Relaxed crystal structures

ScZrMnNi3 (R3m), relaxed in r2SCAN:
{"group": "R3m", "cell": {"a": 4.979, "c": 11.944}, "sites": [["Sc", "3a", 0, 0, 0], ["Zr", "3a", 0, 0, 0.251], ["Mn", "3a", 0, 0, 0.6263], ["Ni", "9b", 0.1669, 0.8331, 0.4591]]}

Mg3MnNi8 (R3m), relaxed in r2SCAN:
{"group": "R3m", "cell": {"a": 4.749, "c": 23.268}, "sites": [["Mg", "3a", 0, 0, 0], ["Mg", "3a", 0, 0, 0.126], ["Mg", "3a", 0, 0, 0.5025], ["Mn", "3a", 0, 0, 0.6266], ["Ni", "3a", 0, 0, 0.3136], ["Ni", "3a", 0, 0, 0.8136], ["Ni", "9b", 0.1662, 0.8338, 0.8978], ["Ni", "9b", 0.1674, 0.8326, 0.3961]]}

Mn3Ni12Sb (P4/mmm), relaxed in r2SCAN:
{"group": "P4/mmm", "cell": {"a": 3.601, "c": 14.252}, "sites": [["Mn", "1a", 0, 0, 0], ["Mn", "2g", 0, 0, 0.2434], ["Ni", "1c", 0.5, 0.5, 0], ["Ni", "1d", 0.5, 0.5, 0.5], ["Ni", "2h", 0.5, 0.5, 0.246], ["Ni", "4i", 0, 0.5, 0.1224], ["Ni", "4i", 0, 0.5, 0.367], ["Sb", "1b", 0, 0, 0.5]]}

Mn3Ni12Sb (Im-3m), relaxed in r2SCAN:
{"group": "Im-3m", "cell": {"a": 7.174}, "sites": [["Sb", "2a", 0, 0, 0], ["Mn", "6b", 0, 0.5, 0.5], ["Ni", "24h", 0, 0.2539, 0.2539]]}

Mn3Ni12As (Im-3m), relaxed in r2SCAN:
{"group": "Im-3m", "cell": {"a": 7.1}, "sites": [["As", "2a", 0, 0, 0], ["Mn", "6b", 0, 0.5, 0.5], ["Ni", "24h", 0, 0.2502, 0.2502]]}
